Relaxed structures from a DFT study of a free-standing (001) film of 6 cation layers cut from polar orthorhombic (Pca21) HfO2; polar axis c, 1×2 cell, with 2 × (OH⁻ added on the positive face and H⁺ added on the negative face), doped with 1 La for Hf and 1 interstitial H per 52 Å² cell

They can include metastable forms, forms that only their symmetry keeps from distorting, and reference structures, such as a clean host or a free molecule. Many lattices were held, and may come from another functional. Learned potentials proposed many of the starting structures, and made any amorphous part.

A film (5 H, 23 Hf, 1 La and 50 O atoms), relaxed in r2SCAN+rVV10:
79
Lattice="5.0147 0 0 0 10.4495 0 0 0 30.6" pbc="T T F"
H 1.484 1.925 6.991
O 2.106 1.292 7.382
O 2.655 4.149 7.433
H 3.417 4.767 7.386
O 4.614 5.981 8.06
O 0.556 8.602 8.135
O 0.249 3.215 8.278
O 4.327 0.605 8.675
Hf 3.482 2.452 8.678
Hf 1.148 4.903 8.73
Hf 1.14 10.407 8.766
Hf 4.003 7.686 8.876
O 2.325 6.504 9.72
O 2.731 9.154 9.736
O 2.133 1.339 9.98
O 2.647 3.87 9.967
O 0.377 4.633 10.658
O 4.661 7.198 10.658
O 0.436 9.8 10.708
O 4.468 2.109 10.789
Hf 3.666 0.259 11.09
Hf 1.469 8.053 11.131
Hf 3.587 5.362 11.187
Hf 1.279 2.794 11.272
O 2.79 9.198 12.345
O 2.273 1.344 12.446
O 2.3 6.595 12.37
O 2.696 3.99 12.461
O 4.617 0.644 13.079
O 4.598 5.866 13.065
O 0.465 8.46 13.063
O 0.408 3.276 13.165
Hf 3.665 2.41 13.686
Hf 1.328 5.073 13.72
Hf 3.72 7.672 13.665
Hf 1.351 10.259 13.655
O 2.295 1.234 14.939
O 2.735 3.86 14.943
O 2.312 6.486 14.931
O 2.747 9.082 14.92
O 4.656 7.169 15.529
O 0.407 9.782 15.549
O 4.624 1.949 15.576
O 0.406 4.579 15.593
Hf 3.682 0.163 16.184
Hf 1.362 2.785 16.177
Hf 3.672 5.413 16.19
Hf 1.36 8.019 16.193
O 2.319 1.374 17.434
O 2.733 3.989 17.434
O 2.295 6.603 17.479
O 2.738 9.199 17.471
O 0.369 8.503 18.046
O 4.66 0.684 18.055
O 0.415 3.289 18.066
O 4.622 5.901 18.058
Hf 3.703 2.443 18.64
Hf 1.329 5.08 18.691
Hf 1.366 10.254 18.693
Hf 3.679 7.653 18.787
O 2.33 1.292 19.928
O 2.732 3.844 19.873
O 2.274 6.391 20.023
O 2.798 9.15 20.058
O 0.403 9.846 20.457
O 0.359 4.501 20.638
O 4.59 7.071 20.579
O 4.675 1.968 20.675
Hf 3.744 0.226 21.109
Hf 1.517 2.817 21.162
Hf 3.573 5.276 21.179
La 1.249 8.029 21.604
O 2.568 3.971 22.408
O 2.238 1.169 22.45
O 3.036 6.556 22.807
O 4.259 9.528 22.761
H 2.504 1.487 23.318
H 2.683 5.891 23.415
H 3.823 9.437 23.609

A film (5 H, 23 Hf, 1 La and 50 O atoms), relaxed in r2SCAN+rVV10:
79
Lattice="5.0147 0 0 0 10.4495 0 0 0 30.7" pbc="T T F"
H 1.488 1.932 6.993
O 2.109 1.299 7.383
O 2.661 4.154 7.433
H 3.423 4.773 7.386
O 4.619 5.987 8.061
O 0.561 8.608 8.131
O 0.253 3.221 8.274
O 4.331 0.61 8.67
Hf 3.487 2.457 8.678
Hf 1.153 4.909 8.729
Hf 1.144 10.413 8.764
Hf 4.009 7.693 8.876
O 2.33 6.51 9.717
O 2.735 9.159 9.737
O 2.138 1.342 9.982
O 2.651 3.874 9.967
O 0.382 4.637 10.657
O 4.667 7.203 10.658
O 0.438 9.803 10.704
O 4.473 2.113 10.784
Hf 3.671 0.264 11.091
Hf 1.474 8.058 11.13
Hf 3.591 5.367 11.185
Hf 1.283 2.8 11.271
O 2.794 9.204 12.347
O 2.305 6.6 12.364
O 2.278 1.351 12.452
O 2.7 3.996 12.46
O 4.625 0.649 13.073
O 4.601 5.873 13.068
O 0.473 8.467 13.066
O 0.407 3.283 13.158
Hf 3.672 2.414 13.687
Hf 1.331 5.075 13.718
Hf 3.723 7.68 13.663
Hf 1.357 10.267 13.659
O 2.737 3.858 14.94
O 2.318 6.492 14.915
O 2.756 9.091 14.927
O 2.302 1.238 14.957
O 4.659 7.175 15.531
O 0.407 9.789 15.54
O 4.638 1.953 15.565
O 0.418 4.581 15.602
Hf 3.7 0.184 16.196
Hf 1.374 2.781 16.195
Hf 3.669 5.404 16.176
Hf 1.359 8.034 16.178
O 2.726 3.993 17.428
O 2.295 6.611 17.437
O 2.339 1.38 17.478
O 2.75 9.223 17.489
O 4.698 0.684 18.049
O 4.606 5.915 18.045
O 0.398 8.509 18.047
O 0.393 3.294 18.069
Hf 1.318 5.072 18.63
Hf 3.713 2.403 18.728
Hf 3.678 7.688 18.713
Hf 1.397 10.291 18.749
O 2.714 3.907 19.86
O 2.232 6.442 19.944
O 2.277 1.316 20.034
O 2.726 9.011 20.091
O 4.613 7.088 20.545
O 0.4 9.715 20.457
O 4.658 2.025 20.613
O 0.323 4.564 20.638
Hf 3.511 5.311 21.148
Hf 1.249 7.965 21.12
Hf 1.436 2.882 21.155
La 3.825 0.197 21.644
O 2.611 4.061 22.401
O 2.579 6.873 22.46
O 1.536 1.442 22.702
O 0.461 8.815 22.856
H 2.253 6.46 23.265
H 1.7 1.873 23.547
H 0.453 8.374 23.707

A film (5 H, 23 Hf, 1 La and 50 O atoms), relaxed in r2SCAN+rVV10:
79
Lattice="5.0147 0 0 0 10.4495 0 0 0 30.6" pbc="T T F"
H 1.491 1.935 7.019
O 2.114 1.3 7.404
H 3.429 4.773 7.407
O 2.667 4.154 7.453
O 4.626 5.987 8.081
O 0.57 8.606 8.157
O 0.26 3.221 8.296
O 4.338 0.609 8.686
Hf 3.494 2.457 8.699
Hf 1.16 4.909 8.75
Hf 1.151 10.413 8.786
Hf 4.015 7.693 8.897
O 2.337 6.51 9.739
O 2.743 9.16 9.759
O 2.145 1.342 10.003
O 2.658 3.875 9.987
O 0.389 4.638 10.678
O 4.673 7.203 10.68
O 0.445 9.805 10.726
O 4.48 2.112 10.802
Hf 3.677 0.264 11.112
Hf 3.597 5.366 11.206
Hf 1.479 8.059 11.151
Hf 1.289 2.8 11.291
O 2.311 6.601 12.385
O 2.799 9.205 12.368
O 2.284 1.351 12.473
O 2.707 3.996 12.481
O 4.63 0.649 13.094
O 4.606 5.873 13.09
O 0.478 8.467 13.086
O 0.412 3.283 13.176
Hf 3.678 2.414 13.708
Hf 1.336 5.075 13.738
Hf 3.728 7.68 13.684
Hf 1.363 10.267 13.679
O 2.321 6.492 14.937
O 2.761 9.091 14.947
O 2.308 1.237 14.978
O 2.741 3.857 14.961
O 4.645 1.953 15.585
O 0.422 4.578 15.617
O 4.662 7.176 15.554
O 0.413 9.787 15.561
Hf 3.708 0.184 16.215
Hf 1.38 2.781 16.217
Hf 3.674 5.401 16.194
Hf 1.363 8.034 16.2
O 2.349 1.38 17.497
O 2.73 3.993 17.45
O 2.295 6.607 17.461
O 2.757 9.221 17.504
O 4.707 0.681 18.074
O 0.4 3.293 18.089
O 4.613 5.909 18.054
O 0.405 8.512 18.077
Hf 1.321 5.071 18.655
Hf 3.68 7.681 18.727
Hf 3.721 2.403 18.751
Hf 1.414 10.293 18.766
O 2.717 3.904 19.886
O 2.234 6.434 19.979
O 2.288 1.319 20.051
O 2.752 9.003 20.109
O 4.634 7.064 20.525
O 0.455 9.737 20.501
O 4.666 2.024 20.633
O 0.321 4.554 20.664
Hf 1.235 7.965 21.139
Hf 1.442 2.874 21.182
Hf 3.517 5.307 21.175
La 3.838 0.186 21.658
O 2.6 4.069 22.423
O 2.673 6.965 22.483
O 1.527 1.389 22.703
O 0.212 8.593 22.854
H 4.538 7.974 23.133
H 2.296 6.653 23.312
H 1.649 1.765 23.581

A film (5 H, 23 Hf, 1 La and 50 O atoms), relaxed in r2SCAN+rVV10:
79
Lattice="5.0147 0 0 0 10.4495 0 0 0 30" pbc="T T F"
H 1.393 1.981 6.992
H 3.347 4.798 7.346
O 2.023 1.34 7.358
O 2.585 4.18 7.397
O 4.546 6.019 8.012
O 0.483 8.644 8.098
O 0.171 3.247 8.223
O 4.249 0.641 8.633
Hf 3.409 2.486 8.645
Hf 1.074 4.935 8.686
Hf 1.064 10.448 8.734
Hf 3.926 7.721 8.826
O 2.252 6.537 9.669
O 2.659 9.192 9.709
O 2.569 3.897 9.934
O 2.06 1.372 9.965
O 0.298 4.651 10.599
O 4.591 7.235 10.602
O 0.359 9.848 10.666
O 4.396 2.137 10.765
Hf 3.591 0.292 11.064
Hf 3.515 5.392 11.136
Hf 1.391 8.094 11.09
Hf 1.201 2.834 11.249
O 2.234 6.631 12.319
O 2.714 9.247 12.326
O 2.194 1.384 12.447
O 2.618 4.03 12.436
O 4.55 5.89 12.955
O 0.392 8.53 12.974
O 4.542 0.681 13.079
O 0.318 3.308 13.144
Hf 3.657 7.679 13.588
Hf 1.264 10.294 13.62
Hf 3.582 2.45 13.669
Hf 1.272 5.122 13.707
O 2.668 3.8 14.922
O 2.231 6.605 14.909
O 2.183 1.234 14.983
O 2.679 9.127 14.952
O 4.725 7.194 15.234
O 0.475 4.565 15.52
O 0.266 9.791 15.522
O 4.481 1.942 15.675
Hf 1.272 2.813 16.141
Hf 1.246 8.067 16.078
Hf 3.549 0.154 16.209
La 3.683 5.453 16.421
O 2.083 1.36 17.561
O 2.442 3.86 17.596
O 4.713 7.975 17.668
O 2.284 9.209 17.688
O 1.886 6.586 17.855
O 0.091 3.54 18.032
O 4.501 0.59 18.053
H 0.336 7.458 18.2
Hf 3.549 2.416 18.597
Hf 1.188 0.123 19.034
Hf 1.213 4.939 19.055
Hf 3.179 7.787 19.083
O 4.434 6.003 19.315
O 2.722 3.764 19.986
O 2.641 1.264 20.082
O 4.699 8.841 20.17
O 2.187 9.204 20.275
O 2.176 6.489 20.533
O 0.156 1.181 20.635
O 0.351 4.04 20.844
Hf 3.756 5.206 21.315
Hf 1.721 2.628 21.419
Hf 3.733 10.254 21.454
Hf 0.978 8.065 21.689
O 4.752 6.632 22.27
O 2.774 3.931 22.489
O 2.36 0.974 22.621
O 2.745 8.588 22.643
O 0.204 9.644 22.606
H 1.657 0.377 22.964
H 3.403 7.978 23.008

A film (5 H, 23 Hf, 1 La and 50 O atoms), relaxed in r2SCAN+rVV10:
79
Lattice="5.0147 0 0 0 10.4495 0 0 0 30" pbc="T T F"
H 1.467 1.992 6.98
H 3.414 4.813 7.338
O 2.094 1.353 7.352
O 2.653 4.194 7.39
O 4.614 6.033 8.004
O 0.551 8.659 8.096
O 0.239 3.261 8.218
O 4.317 0.657 8.636
Hf 3.476 2.503 8.64
Hf 1.132 0.014 8.731
Hf 1.142 4.95 8.679
Hf 3.993 7.735 8.82
O 2.321 6.551 9.662
O 2.728 9.207 9.702
O 2.638 3.912 9.927
O 2.128 1.388 9.959
O 0.367 4.666 10.593
O 4.66 7.25 10.596
O 0.431 9.864 10.663
O 4.464 2.154 10.765
Hf 3.661 0.307 11.057
Hf 3.584 5.407 11.129
Hf 1.461 8.109 11.084
Hf 1.271 2.85 11.244
O 2.305 6.646 12.313
O 2.786 9.261 12.318
O 2.265 1.398 12.44
O 2.689 4.044 12.429
O 4.622 5.902 12.947
O 0.466 8.543 12.967
O 4.614 0.693 13.075
O 0.392 3.322 13.14
Hf 3.732 7.692 13.58
Hf 1.338 10.307 13.613
Hf 3.655 2.462 13.661
Hf 1.344 5.136 13.702
O 2.746 3.811 14.914
O 2.31 6.616 14.902
O 2.756 9.138 14.943
O 2.26 1.244 14.976
O 4.804 7.204 15.223
O 0.557 4.577 15.516
O 0.345 9.8 15.515
O 4.558 1.953 15.669
Hf 1.351 2.823 16.134
Hf 1.325 8.076 16.069
Hf 3.627 0.164 16.2
La 3.761 5.462 16.412
O 2.165 1.367 17.551
O 2.526 3.866 17.587
O 4.796 7.977 17.658
O 2.368 9.214 17.679
O 1.969 6.592 17.848
O 4.584 0.594 18.043
O 0.176 3.544 18.022
H 0.42 7.459 18.19
Hf 3.633 2.421 18.587
Hf 1.272 0.126 19.024
Hf 1.299 4.943 19.046
Hf 3.264 7.79 19.074
O 4.519 6.006 19.306
O 2.808 3.766 19.976
O 2.727 1.266 20.07
O 4.785 8.844 20.158
O 2.273 9.206 20.266
O 2.262 6.491 20.524
O 0.242 1.182 20.626
O 0.438 4.041 20.833
Hf 3.843 5.205 21.305
Hf 1.807 2.628 21.408
Hf 3.818 10.255 21.442
Hf 1.063 8.065 21.677
O 4.842 6.631 22.258
O 2.864 3.929 22.479
O 2.44 0.972 22.61
O 2.829 8.592 22.632
O 0.289 9.646 22.595
H 1.734 0.373 22.943
H 3.482 7.993 23.02

A film (5 H, 23 Hf, 1 La and 50 O atoms), relaxed in r2SCAN+rVV10:
79
Lattice="5.0147 0 0 0 10.4495 0 0 0 30.8" pbc="T T F"
H 1.347 8.923 6.979
H 1.476 2.119 7.531
O 2.136 1.427 7.732
H 3.594 4.776 7.739
O 2.82 4.177 7.828
O 1.494 8.819 7.925
O 4.929 6.038 8.206
O 4.39 0.442 8.606
O 0.362 3.177 8.562
La 3.939 7.938 8.891
Hf 3.63 2.392 8.991
Hf 1.236 0.079 9.119
Hf 1.25 4.9 9.07
O 2.303 6.466 10.117
O 2.276 1.31 10.349
O 2.749 3.796 10.336
O 2.575 9.22 10.282
O 0.224 9.587 10.751
O 4.665 1.868 10.922
O 0.386 4.529 10.967
O 4.668 7.097 11
Hf 3.648 0.163 11.529
Hf 3.631 5.383 11.509
Hf 1.393 7.968 11.522
Hf 1.339 2.782 11.599
O 2.295 1.325 12.828
O 2.726 3.958 12.838
O 2.295 6.543 12.766
O 2.743 9.16 12.807
O 4.658 0.625 13.393
O 4.627 5.838 13.428
O 0.413 8.474 13.4
O 0.395 3.241 13.472
Hf 3.708 7.611 14.035
Hf 3.672 2.394 14.07
Hf 1.34 5.018 14.078
Hf 1.358 10.23 14.071
O 2.317 1.192 15.338
O 2.73 3.807 15.348
O 2.329 6.416 15.308
O 2.766 9.027 15.359
O 4.655 1.887 15.907
O 4.684 7.095 15.871
O 0.41 9.739 15.913
O 0.4 4.524 15.99
Hf 3.696 0.125 16.575
Hf 1.355 2.741 16.58
Hf 3.669 5.38 16.593
Hf 1.36 7.947 16.555
O 2.328 1.342 17.839
O 2.728 3.95 17.853
O 2.316 6.582 17.852
O 2.762 9.191 17.981
O 0.358 8.427 18.284
O 4.702 0.704 18.355
O 0.369 3.255 18.463
O 4.608 5.922 18.501
Hf 3.677 2.369 19.077
Hf 1.31 5.045 19.056
Hf 1.31 10.204 19.065
Hf 3.708 7.685 19.243
O 2.646 3.773 20.303
O 2.29 1.183 20.351
O 2.229 6.35 20.353
O 4.911 9.438 20.392
O 2.422 9.051 20.715
O 4.694 1.713 21.086
O 0.194 4.361 21.067
O 4.543 6.977 21.104
Hf 3.715 0.05 21.644
Hf 1.444 2.747 21.59
Hf 3.403 5.239 21.598
Hf 0.911 8.16 21.802
O 2.471 3.971 22.825
O 2.25 1.098 22.872
O 2.202 6.87 22.895
O 4.835 9.383 22.915
H 2.317 1.229 23.821
H 2.086 6.612 23.813

A film (5 H, 23 Hf, 1 La and 50 O atoms), relaxed in r2SCAN+rVV10:
79
Lattice="5.0147 0 0 0 10.4495 0 0 0 30.4" pbc="T T F"
H 3.536 4.552 6.989
H 1.45 2.082 7.102
O 2.093 1.396 7.355
O 2.781 4.094 7.374
H 0.877 7.061 7.376
O 0.335 6.234 7.51
O 1.31 8.669 7.764
O 0.268 3.257 8.093
O 4.333 0.378 8.257
La 3.819 8.061 8.418
Hf 3.61 2.32 8.597
Hf 1.307 4.852 8.67
Hf 1.216 10.41 8.68
O 2.347 6.431 9.677
O 2.244 1.282 9.95
O 2.723 3.787 9.888
O 2.639 9.215 9.949
O 4.706 7.08 10.439
O 4.626 1.911 10.516
O 0.375 4.524 10.518
O 0.267 9.656 10.452
Hf 3.641 0.185 11.149
Hf 3.639 5.408 11.079
Hf 1.366 7.985 11.091
Hf 1.326 2.762 11.185
O 2.299 6.57 12.331
O 2.283 1.349 12.438
O 2.712 3.979 12.402
O 2.731 9.181 12.431
O 4.646 0.656 13.012
O 4.633 5.879 12.966
O 0.394 8.48 12.979
O 0.378 3.266 13.05
Hf 1.331 5.038 13.645
Hf 3.685 7.637 13.627
Hf 3.659 2.42 13.666
Hf 1.342 10.24 13.665
O 2.295 1.21 14.934
O 2.71 3.831 14.927
O 2.313 6.431 14.887
O 2.745 9.042 14.965
O 4.631 1.912 15.508
O 4.668 7.106 15.454
O 0.386 9.751 15.503
O 0.377 4.541 15.557
Hf 1.339 7.963 16.148
Hf 3.676 0.145 16.168
Hf 1.336 2.762 16.165
Hf 3.652 5.398 16.178
O 2.306 1.362 17.432
O 2.707 3.969 17.438
O 2.299 6.599 17.438
O 2.744 9.21 17.579
O 4.683 0.722 17.948
O 0.341 8.446 17.876
O 0.348 3.278 18.046
O 4.592 5.942 18.086
Hf 1.293 5.064 18.645
Hf 3.66 2.389 18.664
Hf 1.293 10.224 18.659
Hf 3.691 7.704 18.833
O 2.274 1.203 19.944
O 2.631 3.792 19.89
O 2.216 6.369 19.939
O 4.894 9.458 19.985
O 2.405 9.071 20.311
O 4.679 1.733 20.677
O 0.18 4.382 20.651
O 4.529 6.996 20.694
Hf 3.698 0.071 21.236
Hf 1.429 2.767 21.179
Hf 3.388 5.26 21.185
Hf 0.893 8.183 21.395
O 2.456 3.992 22.413
O 2.238 1.125 22.466
O 2.186 6.888 22.482
O 4.817 9.404 22.508
H 2.322 1.274 23.411
H 2.076 6.635 23.403

A film (5 H, 23 Hf, 1 La and 50 O atoms), relaxed in r2SCAN+rVV10:
79
Lattice="5.0147 0 0 0 10.4495 0 0 0 30.3" pbc="T T F"
H 1.493 2.116 6.998
H 3.6 4.706 7.008
O 2.152 1.435 7.233
H 1.183 7.801 7.227
O 2.833 4.187 7.289
O 1.425 8.722 7.479
O 0.235 6.28 7.572
O 0.336 3.259 7.998
O 4.417 0.458 8.138
La 3.919 7.973 8.385
Hf 3.649 2.402 8.487
Hf 1.291 4.934 8.533
Hf 1.274 0.022 8.558
O 2.365 6.477 9.608
O 2.251 1.311 9.82
O 2.753 3.819 9.8
O 2.624 9.247 9.798
O 0.265 9.637 10.263
O 4.639 1.936 10.421
O 0.397 4.562 10.417
O 4.71 7.115 10.455
Hf 3.665 0.203 11.013
Hf 3.655 5.409 10.997
Hf 1.409 8.006 11.013
Hf 1.347 2.805 11.068
O 2.309 1.364 12.309
O 2.734 3.99 12.309
O 2.317 6.58 12.251
O 2.762 9.199 12.303
O 4.675 0.663 12.88
O 0.405 3.282 12.942
O 4.647 5.877 12.905
O 0.429 8.505 12.883
Hf 3.687 2.43 13.547
Hf 3.721 7.649 13.523
Hf 1.358 5.052 13.557
Hf 1.374 10.267 13.554
O 2.333 1.227 14.818
O 2.745 3.842 14.825
O 2.344 6.451 14.792
O 2.78 9.062 14.848
O 4.67 1.924 15.386
O 4.699 7.128 15.355
O 0.424 9.773 15.396
O 0.414 4.558 15.467
Hf 1.375 7.982 16.04
Hf 3.711 0.162 16.056
Hf 1.37 2.776 16.06
Hf 3.685 5.414 16.075
O 2.344 1.377 17.32
O 2.743 3.985 17.333
O 2.332 6.617 17.335
O 2.778 9.226 17.466
O 4.719 0.74 17.836
O 0.375 8.462 17.769
O 0.385 3.291 17.943
O 4.624 5.957 17.982
Hf 1.326 5.08 18.539
Hf 1.327 10.239 18.548
Hf 3.694 2.405 18.557
Hf 3.723 7.72 18.725
O 2.307 1.219 19.832
O 2.665 3.809 19.784
O 2.247 6.385 19.835
O 4.929 9.476 19.876
O 2.439 9.086 20.199
O 0.213 4.398 20.547
O 4.711 1.75 20.569
O 4.561 7.013 20.586
Hf 3.731 0.086 21.127
Hf 1.462 2.783 21.07
Hf 3.422 5.276 21.079
Hf 0.928 8.198 21.285
O 2.49 4.007 22.306
O 2.266 1.136 22.353
O 2.219 6.906 22.377
O 4.85 9.419 22.399
H 2.337 1.273 23.302
H 2.107 6.652 23.297
